Relaxed structures: Fm-3m SrSe(100) on I-42d AgGaTe2(110)

8 cells of SrSe(100) on 3 of AgGaTe2(110), with [01-1] along [1-10]; the film is strained by +2.4% and +1.1% in the plane and −0.3% along its normal. The learned potential PET-MAD placed the film on the substrate, for up to three pairs of terminations. DFT then relaxed up to 6 Å on each side of the interface, with the rest of the substrate held and the rest of the film rigid, and the same atoms of each slab alone.

The interface (30 Ag, 30 Ga, 48 Se, 48 Sr and 60 Te atoms), relaxed in r2SCAN+rVV10:
216
Lattice="5.319 7.1821 0 -17.2063 7.1821 0 0 0 53.76" pbc="T T F"
Te -8.67 6.201 7.28
Te -1.161 6.201 7.28
Te -10.859 13.383 7.28
Te -3.732 2.854 7.891
Te -13.43 10.036 7.891
Te -5.922 10.036 7.891
Ga -8.952 3.987 8.428
Ga -1.444 3.987 8.428
Ga -11.142 11.169 8.428
Ag -14.039 7.337 8.503
Ag -6.53 7.337 8.503
Ag 0.978 7.337 8.503
Ag -9.468 6.928 9.835
Ag -1.96 6.928 9.835
Ag -11.657 14.11 9.835
Te 0.125 2.63 10.002
Te -9.573 9.812 10.002
Te -2.065 9.812 10.002
Ga -4.929 3.597 10.093
Ga 2.579 3.597 10.093
Ga -7.119 10.779 10.093
Te -12.216 6.217 10.201
Te -4.708 6.217 10.201
Te 2.801 6.217 10.201
Te -3.684 2.63 12.226
Te -13.382 9.812 12.226
Te -5.873 9.812 12.226
Ag -8.603 3.591 12.305
Ag -1.095 3.591 12.305
Ga -13.452 7.182 12.305
Ga -5.944 7.182 12.305
Ga 1.565 7.182 12.305
Ag -10.793 10.773 12.305
Te -8.439 6.348 12.384
Te -0.93 6.348 12.384
Te -10.628 13.53 12.384
Ga 0 0 14.539
Ag -4.849 3.591 14.539
Ag 2.659 3.591 14.539
Te -12.193 6.348 14.46
Te -4.684 6.348 14.46
Te 2.824 6.348 14.46
Ga -9.698 7.182 14.539
Ga -2.189 7.182 14.539
Ag -7.038 10.773 14.539
Te 0.07 2.63 14.618
Te -9.628 9.812 14.618
Te -2.119 9.812 14.618
Te -8.533 6.221 16.694
Te -1.024 6.221 16.694
Te -10.722 13.403 16.694
Ga -8.603 3.591 16.773
Ga -1.095 3.591 16.773
Ag -13.452 7.182 16.773
Ag -5.944 7.182 16.773
Ag 1.565 7.182 16.773
Ga -10.793 10.773 16.773
Te -3.59 2.757 16.852
Te -13.287 9.939 16.852
Te -5.779 9.939 16.852
Te 0.165 2.757 18.928
Te -9.533 9.939 18.928
Te -2.025 9.939 18.928
Ag 0 0 19.008
Ga -4.849 3.591 19.008
Ga 2.659 3.591 19.008
Ag -9.698 7.182 19.008
Ag -2.189 7.182 19.008
Ga -7.038 10.773 19.008
Te -12.287 6.221 19.087
Te -4.779 6.221 19.087
Te 2.73 6.221 19.087
Te -3.684 2.63 21.163
Ag -8.603 3.591 21.242
Ag -1.095 3.591 21.242
Ga -13.452 7.182 21.242
Ga -5.944 7.182 21.242
Ga 1.565 7.182 21.242
Te -13.382 9.812 21.163
Te -5.873 9.812 21.163
Ag -10.793 10.773 21.242
Te -8.439 6.348 21.321
Te -0.93 6.348 21.321
Te -10.628 13.53 21.321
Te -4.594 6.24 23.285
Te -12.14 6.292 23.31
Te 2.812 6.347 23.416
Ga -9.678 7.187 23.491
Ga -2.153 7.197 23.518
Ga 5.311 7.182 23.466
Te -9.625 9.815 23.528
Te -2.051 9.815 23.491
Ag -14.558 10.747 23.507
Te 0.027 2.641 23.597
Ag -7.013 10.707 23.555
Ag -4.729 3.469 23.661
Ag -6.071 7.224 25.301
Ga -8.619 3.641 25.558
Ag -13.351 7.109 25.589
Te -10.623 13.393 25.57
Ga -1.252 3.606 25.707
Te -8.589 6.253 25.673
Ga -10.712 10.764 25.725
Te -1.094 6.247 25.771
Ag 1.56 7.116 25.764
Te -13.226 9.894 25.819
Te -5.72 9.907 25.851
Te -3.68 2.73 26.117
Ga 2.37 4.177 27.193
Ag -0.238 0.388 27.347
Te -5.007 6.473 27.731
Te -9.313 9.787 27.721
Te -2.087 9.96 27.71
Te 0.136 3.03 27.913
Te -12.221 6.276 27.905
Ga -6.893 10.899 28.035
Ga -5.119 3.983 28.135
Te 2.778 6.445 28.204
Ag -2.381 7.185 28.198
Ag -9.564 6.977 28.34
Se -6.174 10.166 30.382
Se -4.968 3.687 30.647
Sr -5.598 6.985 30.826
Sr -2.971 10.577 30.805
Sr -1.781 4.222 30.911
Se -8.74 6.529 30.866
Se -2.342 7.363 30.916
Sr 0.821 7.689 30.912
Sr -12.02 6.206 31.032
Sr -15.542 8.741 31.002
Se -12.461 9.27 31.015
Sr -9.428 9.75 30.966
Sr -12.873 12.363 31.021
Se -9.794 12.834 31.047
Se -1.448 1.156 31.06
Se 1.222 4.654 31.16
Se -2.958 10.559 33.933
Sr -5.094 3.81 34.015
Se -2.01 4.287 34.032
Sr -8.757 6.53 34.003
Se -5.6 6.981 33.954
Sr -2.427 7.402 34.009
Se 0.681 7.899 34.03
Se -9.202 9.651 34.044
Sr -1.471 1.135 34.074
Sr 1.186 4.713 34.112
Se -11.876 6.038 34.077
Se -15.535 8.758 34.096
Sr -12.419 9.24 34.066
Sr -6.111 10.123 34.055
Se -12.883 12.363 34.105
Sr -9.758 12.82 34.07
Se -1.479 1.134 37.152
Se -5.115 3.828 37.152
Sr -1.967 4.277 37.152
Se 1.181 4.726 37.152
Sr -11.9 6.072 37.152
Se -8.752 6.521 37.152
Sr -5.604 6.97 37.152
Se -2.456 7.419 37.152
Sr 0.692 7.868 37.152
Sr -15.537 8.765 37.152
Se -12.389 9.214 37.152
Sr -9.241 9.663 37.152
Se -6.093 10.112 37.152
Sr -2.945 10.561 37.152
Sr -12.877 12.357 37.152
Se -9.729 12.805 37.152
Sr -1.479 1.134 40.267
Sr -5.115 3.828 40.267
Se -1.967 4.277 40.267
Sr 1.181 4.726 40.267
Se -11.9 6.072 40.267
Sr -8.752 6.521 40.267
Se -5.604 6.97 40.267
Sr -2.456 7.419 40.267
Se 0.692 7.868 40.267
Se -15.537 8.765 40.267
Sr -12.389 9.214 40.267
Se -9.241 9.663 40.267
Sr -6.093 10.112 40.267
Se -2.945 10.561 40.267
Se -12.877 12.357 40.267
Sr -9.729 12.805 40.267
Se -1.48 1.137 43.364
Se -5.117 3.831 43.364
Sr -1.962 4.282 43.389
Se 1.179 4.728 43.364
Sr -11.895 6.077 43.389
Se -8.753 6.524 43.364
Sr -5.598 6.975 43.389
Se -2.457 7.422 43.364
Sr 0.698 7.873 43.389
Sr -15.531 8.771 43.389
Se -12.39 9.217 43.364
Sr -9.235 9.668 43.389
Se -6.094 10.115 43.364
Sr -2.939 10.566 43.389
Sr -12.872 12.362 43.389
Se -9.731 12.808 43.364
Sr -1.48 1.137 46.407
Sr -5.117 3.831 46.407
Sr 1.18 4.729 46.407
Sr -8.753 6.524 46.407
Sr -2.457 7.422 46.407
Sr -12.39 9.217 46.407
Sr -6.094 10.115 46.407
Sr -9.731 12.808 46.407
Se -1.97 4.28 46.489
Se -11.903 6.076 46.489
Se -5.607 6.973 46.489
Se 0.69 7.871 46.489
Se -15.54 8.769 46.489
Se -9.243 9.667 46.489
Se -2.947 10.565 46.489
Se -12.88 12.36 46.489

The strained slab of Fm-3m SrSe(100) alone (48 Se and 48 Sr atoms), relaxed in r2SCAN+rVV10:
96
Lattice="5.319 7.1821 0 -17.2063 7.1821 0 0 0 28.8" pbc="T T F"
Se -1.483 1.138 6.621
Se -5.118 3.833 6.623
Se 1.179 4.73 6.621
Se -8.755 6.525 6.62
Se -2.459 7.423 6.622
Se -12.393 9.219 6.621
Se -6.094 10.119 6.622
Se -9.732 12.81 6.62
Sr -1.969 4.281 6.703
Sr -11.901 6.076 6.702
Sr -5.606 6.974 6.703
Sr 0.691 7.872 6.703
Sr -15.538 8.767 6.702
Sr -9.242 9.668 6.702
Sr -2.945 10.562 6.702
Sr -12.883 12.359 6.702
Sr -1.479 1.136 9.718
Sr -5.116 3.83 9.719
Se -1.969 4.28 9.745
Sr 1.18 4.728 9.719
Se -11.903 6.076 9.744
Sr -8.753 6.524 9.717
Se -5.606 6.974 9.745
Sr -2.457 7.421 9.719
Se 0.69 7.872 9.745
Se -15.54 8.769 9.745
Sr -12.389 9.217 9.717
Se -9.244 9.667 9.745
Sr -6.093 10.115 9.718
Se -2.947 10.564 9.745
Se -12.88 12.36 9.745
Sr -9.73 12.807 9.718
Se -1.48 1.135 12.842
Se -5.117 3.829 12.842
Sr -1.968 4.277 12.842
Se 1.18 4.726 12.842
Sr -11.901 6.073 12.842
Se -8.753 6.522 12.842
Sr -5.605 6.971 12.842
Se -2.457 7.42 12.842
Sr 0.691 7.869 12.842
Sr -15.538 8.766 12.842
Se -12.39 9.215 12.842
Sr -9.242 9.664 12.842
Se -6.094 10.113 12.842
Sr -2.946 10.562 12.842
Sr -12.879 12.357 12.842
Se -9.73 12.806 12.842
Sr -1.48 1.135 15.958
Sr -5.117 3.829 15.958
Se -1.968 4.277 15.958
Sr 1.18 4.726 15.958
Se -11.901 6.073 15.958
Sr -8.753 6.522 15.958
Se -5.605 6.971 15.958
Sr -2.457 7.42 15.958
Se 0.691 7.869 15.958
Se -15.538 8.766 15.958
Sr -12.39 9.215 15.958
Se -9.242 9.664 15.958
Sr -6.094 10.113 15.958
Se -2.946 10.562 15.958
Se -12.879 12.357 15.958
Sr -9.73 12.806 15.958
Se -1.481 1.138 19.055
Se -5.118 3.831 19.055
Sr -1.963 4.283 19.079
Se 1.178 4.729 19.055
Sr -11.896 6.078 19.079
Se -8.755 6.525 19.055
Sr -5.6 6.976 19.079
Se -2.458 7.422 19.055
Sr 0.697 7.874 19.079
Sr -15.533 8.771 19.079
Se -12.391 9.218 19.055
Sr -9.236 9.669 19.079
Se -6.095 10.116 19.055
Sr -2.94 10.567 19.079
Sr -12.873 12.363 19.079
Se -9.732 12.809 19.055
Sr -1.481 1.138 22.097
Sr -5.118 3.832 22.097
Sr 1.179 4.729 22.097
Sr -8.755 6.525 22.097
Sr -2.458 7.423 22.097
Sr -12.391 9.218 22.097
Sr -6.095 10.116 22.097
Sr -9.732 12.809 22.097
Se -1.971 4.281 22.18
Se -11.904 6.077 22.18
Se -5.608 6.974 22.18
Se 0.688 7.872 22.18
Se -15.541 8.77 22.18
Se -9.245 9.668 22.18
Se -2.948 10.565 22.18
Se -12.881 12.361 22.18
